Relaxed structures: Sr2Pd4As3

In Sr2Pd4As3, one Pd atom in 20 (3-fold site) was replaced by Co, In or Au. All runs used one cell of 45 atoms, in which the atoms and the lattice relaxed.

Sr2Pd4As3 (I-4m2), relaxed in HSE06:
{"group": "I-4m2", "cell": {"a": 4.34, "c": 19.877}, "sites": [["As", "2a", 0, 0, 0], ["As", "4f", 0, 0.5, 0.1788], ["Pd", "4e", 0, 0, 0.2495], ["Pd", "4f", 0, 0.5, 0.054], ["Sr", "4f", 0, 0.5, 0.6212]]}

Co substituting for Pd (3-fold site) in Sr2Pd4As3 (I-4m2), 1 in 20, relaxed in r2SCAN:
45
Lattice="-8.5877 4.3328 0 -4.2924 -8.6626 0 6.44 2.1649 9.9914" pbc="T T T"
Pd -4.293 -6.497 0
Pd -6.44 0.001 0.011
As -6.437 -2.168 1.439
As -2.146 -2.165 1.441
As -6.444 2.17 1.439
As -6.454 -6.496 1.451
As -10.719 -2.165 1.451
Sr -8.587 -4.33 2.521
Sr -4.323 -4.336 2.585
Sr -8.591 0.005 2.577
Sr -4.29 -0.003 2.577
Sr 0.03 0.005 2.585
Pd -2.129 -6.513 3.926
Pd -6.462 -2.171 3.919
Pd -2.146 -2.165 3.904
Pd -6.419 2.173 3.919
Pd -2.164 2.182 3.926
As -2.207 -4.332 5
As -6.44 0.001 5.015
As -2.086 0.001 5
As -6.653 -4.327 5.064
As 2.36 -0.004 5.064
Pd -4.402 -4.337 6.045
Pd 0.109 0.006 6.045
Pd -0.035 -4.326 6.071
Pd -4.258 -0.005 6.071
Co -4.294 4.332 6.186
Sr -2.146 -2.165 7.411
Sr 2.15 -2.187 7.424
Sr -6.443 -2.144 7.424
Sr -2.137 2.142 7.422
Sr 2.137 2.189 7.422
As 4.294 -0.001 8.441
As -0.001 -4.332 8.546
As -4.292 0.001 8.546
As 0.019 -0.002 8.535
As -0.02 4.334 8.535
Pd -2.151 -4.336 9.971
Pd -4.311 -2.165 9.99
Pd 0.018 -2.166 9.99
Pd 4.295 -2.154 9.987
Pd -2.142 0.005 9.971
Pd 2.166 -0.002 9.974
Pd 4.292 2.153 9.987
Pd -2.166 4.333 9.974

Co substituting for Pd (3-fold site) in Sr2Pd4As3 (I-4m2), 1 in 20, relaxed in PBEsol:
45
Lattice="-8.5106 4.289 0 -4.2533 -8.5741 0 6.3819 2.1425 9.906" pbc="T T T"
Pd -4.254 -6.43 0.001
Pd -6.382 0.001 0.006
As -6.394 -6.429 1.44
As -10.624 -2.143 1.44
As -6.38 -2.144 1.429
As -2.127 -2.143 1.432
As -6.384 2.147 1.429
Sr -8.509 -4.286 2.502
Sr -4.283 -4.29 2.557
Sr -8.514 0.001 2.551
Sr -4.25 0.001 2.551
Sr 0.029 0.004 2.557
Pd -2.122 -6.449 3.893
Pd -6.393 -2.15 3.885
Pd -2.127 -2.143 3.875
Pd -6.372 2.152 3.885
Pd -2.132 2.162 3.893
As -6.587 -4.28 5.02
As -2.186 -4.29 4.957
As -6.382 0.001 4.969
As -2.068 0.003 4.957
As 2.333 -0.007 5.02
Pd -4.361 -4.297 5.989
Pd -0.033 -4.282 6.017
Pd -4.221 -0.004 6.017
Pd 0.107 0.01 5.989
Co -4.256 4.288 6.142
Sr 2.134 -2.161 7.362
Sr -6.388 -2.126 7.362
Sr -2.127 -2.143 7.351
Sr -2.123 2.125 7.361
Sr 2.123 2.163 7.361
As 4.255 -0.001 8.387
As -0.001 -4.288 8.469
As -4.254 0.001 8.469
As 0.017 -0.001 8.455
As -0.018 4.288 8.455
Pd -2.131 -4.29 9.887
Pd -4.274 -2.143 9.901
Pd 0.02 -2.144 9.901
Pd 4.257 -2.133 9.904
Pd -2.123 0.004 9.887
Pd 2.144 -0.001 9.893
Pd 4.253 2.132 9.904
Pd -2.144 4.288 9.893

Co substituting for Pd (3-fold site) in Sr2Pd4As3 (I-4m2), 1 in 20, relaxed in HSE06:
45
Lattice="-8.5849 4.3471 0 -4.2971 -8.7033 0 6.441 2.1781 9.9294" pbc="T T T"
Pd -10.752 -4.354 -0.001
Pd -6.426 -4.355 -0.001
Pd -2.149 -4.341 0.004
Pd -6.44 -0.003 0.012
Pd -2.146 -0.011 0.004
As -6.466 -6.529 1.422
As -10.712 -2.18 1.422
As -6.437 -2.179 1.406
As -2.148 -2.176 1.426
As -6.444 2.174 1.406
Sr -8.589 -4.354 2.48
Sr -4.334 -4.361 2.573
Sr -8.594 -0.002 2.573
Sr -4.287 -0.004 2.573
Sr 0.038 0.009 2.573
Pd -2.127 -6.543 3.913
Pd -6.472 -2.176 3.899
Pd -2.148 -2.176 3.905
Pd -6.408 2.171 3.899
Pd -2.168 2.191 3.913
As -2.238 -4.357 4.975
As -6.699 -4.344 5.007
As -6.44 -0.003 5.002
As -2.057 0.004 4.975
As 2.404 -0.009 5.007
Pd -4.452 -4.36 5.987
Pd -0.057 -4.345 6.021
Pd -4.238 -0.008 6.021
Pd 0.157 0.007 5.987
Co -4.292 4.349 6.163
Sr -6.447 -2.154 7.374
Sr -2.148 -2.176 7.354
Sr 2.152 -2.198 7.374
Sr -2.138 2.149 7.369
Sr 2.14 2.202 7.369
As 4.293 0.002 8.441
As -0.001 -4.351 8.51
As -4.295 -0.001 8.51
As 0.014 -0.004 8.501
As -0.012 4.355 8.501
Pd -2.155 -4.36 9.897
Pd 2.145 -4.35 9.925
Pd -2.141 0.007 9.897
Pd 2.16 0.004 9.921
Pd -2.158 4.346 9.921

In substituting for Pd (3-fold site) in Sr2Pd4As3 (I-4m2), 1 in 20, relaxed in r2SCAN:
45
Lattice="-8.7051 4.3458 -0.033 -4.351 -8.6884 0.0687 6.5267 2.0912 9.9944" pbc="T T T"
Pd -10.915 -4.315 0.045
Pd -8.716 -2.136 0.022
Pd -6.484 0.033 0.046
Pd -2.182 0.001 0.004
Pd -4.353 2.185 0.011
Pd -4.376 -6.522 0.059
Pd -6.552 -4.331 0.092
Pd -2.178 -4.329 0.068
As -2.178 -2.156 1.439
As -6.524 -6.514 1.531
As -10.903 -2.126 1.451
As -6.513 -2.124 1.457
As -6.554 2.196 1.457
Sr -8.717 -4.258 2.493
Sr -4.355 -4.326 2.608
Sr -8.715 0.037 2.578
Sr -4.351 0.026 2.584
Sr -0.007 0.02 2.572
Pd -2.2 -2.172 3.917
Pd -6.56 -2.141 3.907
Pd -2.123 -6.455 3.953
Pd -6.483 2.172 3.972
Pd -2.241 2.157 3.978
As -6.493 -4.271 5.016
As -6.556 -0.021 5.037
As -2.143 -0.038 5.039
As 2.14 0.086 4.966
As -2.201 -4.315 5.063
In -4.359 3.062 5.6
Pd -0.03 -4.4 6.143
Pd 0.023 -0.095 6.124
Pd -4.346 0.316 6.057
Pd -4.364 -4.452 6.161
Sr 2.187 2.1 7.437
Sr -6.534 -2.224 7.468
Sr -2.209 -2.204 7.479
Sr 2 -2.287 7.619
Sr -2.003 2.082 7.582
As 4.353 -0.159 8.516
As -0.052 -4.432 8.635
As -0.013 -0.077 8.614
As -4.366 -0.033 8.561
As 0.043 4.306 8.571
Pd 2.182 -0.082 10.004
Pd -2.176 4.278 9.967

In substituting for Pd (3-fold site) in Sr2Pd4As3 (I-4m2), 1 in 20, relaxed in PBEsol:
45
Lattice="-8.6194 4.3039 -0.0333 -4.3072 -8.6028 0.0739 6.4599 2.0645 9.906" pbc="T T T"
Pd -10.812 -4.27 0.049
Pd -8.63 -2.113 0.03
Pd -6.416 0.036 0.043
Pd -4.31 2.167 0.016
Pd -4.331 -6.453 0.066
Pd -6.485 -4.283 0.093
Pd -2.156 -4.283 0.065
As -10.795 -2.105 1.449
As -2.156 -2.125 1.421
As -6.491 2.18 1.444
As -6.458 -6.443 1.524
As -6.448 -2.098 1.453
Sr -8.629 -4.214 2.484
Sr -8.633 0.038 2.549
Sr -0.004 0.027 2.545
Sr -4.311 -4.272 2.584
Sr -4.308 0.039 2.568
Pd -2.097 -6.39 3.93
Pd -6.501 -2.116 3.883
Pd -2.169 -2.147 3.876
Pd -2.16 2.145 3.934
Pd -6.479 2.161 3.924
As 2.137 0.087 4.939
As -2.19 -4.266 5.024
As -6.448 -4.224 4.991
As -6.495 -0.01 5
As -2.116 -0.034 4.999
In -4.318 2.927 5.509
Pd -4.302 0.23 6.026
Pd -4.332 -4.432 6.106
Pd -0.037 -4.358 6.091
Pd 0.033 -0.107 6.07
Sr -6.475 -2.203 7.413
Sr -2.189 -2.188 7.422
Sr 2.164 2.081 7.38
Sr -1.995 2.057 7.517
Sr 1.988 -2.263 7.555
As 4.307 -0.157 8.435
As -0.016 -0.078 8.536
As -4.322 -0.043 8.497
As 0.037 4.26 8.489
As -0.051 -4.384 8.559
Pd 2.158 -0.078 9.92
Pd 4.301 2.071 9.905
Pd -2.159 4.237 9.877

In substituting for Pd (3-fold site) in Sr2Pd4As3 (I-4m2), 1 in 20, relaxed in HSE06:
45
Lattice="-8.7262 4.3582 -0.0373 -4.3614 -8.713 0.0739 6.544 2.0897 9.9291" pbc="T T T"
Pd -10.933 -4.33 0.048
Pd -8.737 -2.144 0.023
Pd -6.504 0.028 0.042
Pd -4.362 2.192 0.011
Pd -4.385 -6.539 0.059
Pd -6.568 -4.345 0.096
Pd -2.186 -4.347 0.068
As -2.185 -2.166 1.419
As -10.927 -2.135 1.424
As -6.529 -2.132 1.431
As -6.57 2.2 1.425
As -6.541 -6.538 1.505
Sr -8.737 -4.268 2.485
Sr -4.362 -4.349 2.6
Sr -8.737 0.041 2.571
Sr -4.362 0.023 2.57
Sr -0.009 0.017 2.56
Pd -2.115 -6.475 3.941
Pd -2.22 -2.176 3.909
Pd -6.571 -2.149 3.891
Pd -6.475 2.169 3.958
Pd -2.275 2.153 3.961
As 2.145 0.077 4.921
As -6.51 -4.293 4.974
As -2.209 -4.328 5.035
As -6.567 -0.023 5.007
As -2.145 -0.036 5.01
In -4.371 3.138 5.596
Pd -4.353 0.343 5.995
Pd -4.38 -4.465 6.117
Pd -0.03 -4.421 6.096
Pd 0.029 -0.105 6.078
Sr -6.543 -2.234 7.411
Sr -2.216 -2.216 7.426
Sr 2.193 2.103 7.376
Sr -1.991 2.073 7.517
Sr 1.991 -2.309 7.559
As 4.365 -0.18 8.484
As -4.373 -0.038 8.518
As 0.048 4.305 8.532
As -0.05 -4.452 8.6
As -0.013 -0.089 8.579
Pd 2.186 -0.096 9.934
Pd 4.356 2.087 9.922
Pd -2.179 4.276 9.891

Au substituting for Pd (3-fold site) in Sr2Pd4As3 (I-4m2), 1 in 20, relaxed in r2SCAN:
45
Lattice="-8.687 4.3262 0 -4.3452 -8.6559 0 6.5161 2.1648 10.0228" pbc="T T T"
Pd -8.684 -6.485 0
Pd -10.86 -4.329 0.011
Pd -6.516 -4.329 0.011
Pd -2.17 -4.334 0.01
Pd -8.692 -2.173 0
Pd -6.516 -0.001 0.007
Pd -2.174 0.006 0.01
As -6.513 -6.493 1.44
As -10.864 -2.165 1.44
As -6.518 -2.163 1.443
As -6.513 2.161 1.443
As -2.172 -2.164 1.454
Sr -8.688 -4.329 2.584
Sr -4.331 -4.327 2.567
Sr -8.686 -0.004 2.575
Sr -4.346 0.002 2.575
Sr -0.014 -0.002 2.567
Pd -2.181 -6.475 3.905
Pd -6.5 -2.157 3.909
Pd -2.172 -2.164 3.926
Pd -2.163 2.147 3.905
Pd -6.531 2.155 3.909
As -6.439 -4.333 4.975
As -2.153 -4.325 5.018
As -6.516 -0.001 5.01
As -2.192 -0.003 5.018
As 2.095 0.005 4.975
Au -4.343 4.327 6.026
Pd -4.311 -4.328 6.127
Pd 0.011 -4.338 6.112
Pd -4.355 0.01 6.112
Pd -0.033 0 6.127
Sr -6.498 -2.167 7.451
Sr -2.172 -2.164 7.455
Sr 2.154 -2.162 7.451
Sr -2.162 2.167 7.451
Sr 2.163 2.161 7.451
As -0.003 -4.331 8.579
As -4.341 0.003 8.579
As -0.013 0 8.591
As 4.344 0.001 8.633
As 0.014 4.328 8.591
Pd 2.171 -4.327 10.015
Pd 2.16 -0.002 10.016
Pd -2.159 4.33 10.016

Au substituting for Pd (3-fold site) in Sr2Pd4As3 (I-4m2), 1 in 20, relaxed in PBEsol:
45
Lattice="-8.6045 4.2871 0 -4.3036 -8.577 0 6.4541 2.1449 9.9391" pbc="T T T"
Pd -8.602 -6.426 0.002
Pd -10.757 -4.29 0.009
Pd -6.454 -4.289 0.009
Pd -8.61 -2.153 0.002
Pd -10.753 -0.007 0.006
Pd -6.454 -0.001 0.005
Pd -2.155 0.006 0.006
As -6.451 -6.434 1.429
As -10.761 -2.145 1.429
As -6.456 -2.143 1.434
As -2.152 -2.144 1.442
As -6.451 2.141 1.434
Sr -4.29 -4.288 2.539
Sr -8.603 -0.003 2.548
Sr -4.304 0.002 2.548
Sr -0.013 -0.001 2.539
Sr -8.606 -4.289 2.557
Pd -2.159 -6.415 3.873
Pd -6.441 -2.138 3.879
Pd -2.152 -2.144 3.887
Pd -6.467 2.136 3.879
Pd -2.144 2.126 3.873
As -6.377 -4.296 4.932
As 2.074 0.007 4.932
As -2.133 -4.284 4.976
As -6.454 -0.001 4.968
As -2.17 -0.005 4.976
Au -4.302 4.288 5.985
Pd -4.271 -4.288 6.076
Pd 0.01 -4.299 6.06
Pd -4.313 0.011 6.06
Pd -0.032 -0.001 6.076
Sr -6.436 -2.146 7.394
Sr -2.152 -2.144 7.397
Sr 2.133 -2.143 7.394
Sr -2.141 2.146 7.394
Sr 2.141 2.142 7.394
As -0.003 -4.29 8.505
As -4.3 0.002 8.505
As -0.012 0 8.518
As 0.013 4.289 8.518
As 4.303 0.001 8.557
Pd 2.151 -4.288 9.933
Pd 2.141 -0.002 9.936
Pd -2.14 4.29 9.936

Au substituting for Pd (3-fold site) in Sr2Pd4As3 (I-4m2), 1 in 20, relaxed in HSE06:
45
Lattice="-8.7041 4.3483 0 -4.3526 -8.6977 0 6.5284 2.1747 9.9473" pbc="T T T"
Pd -6.526 -4.35 0.016
Pd -2.175 -4.353 0.015
Pd -10.883 -4.348 0.016
Pd -6.528 0 0.012
Pd -2.177 0.004 0.015
As -6.525 -6.526 1.412
As -10.884 -2.172 1.412
As -6.529 -2.172 1.414
As -2.176 -2.174 1.428
As -6.528 2.172 1.414
Sr -8.705 -4.349 2.569
Sr -4.339 -4.348 2.558
Sr -8.702 -0.005 2.566
Sr -4.355 0.004 2.566
Sr -0.013 -0.001 2.558
Pd -2.185 -6.502 3.888
Pd -6.511 -2.168 3.892
Pd -2.176 -2.174 3.906
Pd -6.546 2.167 3.892
Pd -2.167 2.153 3.888
As -6.455 -4.356 4.929
As 2.103 0.007 4.929
As -2.156 -4.342 4.977
As -6.528 0 4.963
As -2.196 -0.007 4.977
Au -4.352 4.349 5.973
Pd 0.012 -4.358 6.054
Pd -4.322 -4.348 6.069
Pd -4.364 0.009 6.054
Pd -0.03 -0.001 6.069
Sr -6.506 -2.173 7.384
Sr -2.176 -2.174 7.392
Sr 2.154 -2.175 7.384
Sr -2.162 2.174 7.385
Sr 2.162 2.175 7.385
As -0.003 -4.354 8.535
As -4.35 0.005 8.535
As -0.014 -0.001 8.546
As 0.014 4.35 8.546
As 4.352 0 8.586
Pd -2.172 -4.343 9.945
Pd 2.176 -4.349 9.938
Pd -2.18 -0.006 9.945
Pd 2.165 -0.001 9.94
Pd -2.164 4.35 9.94
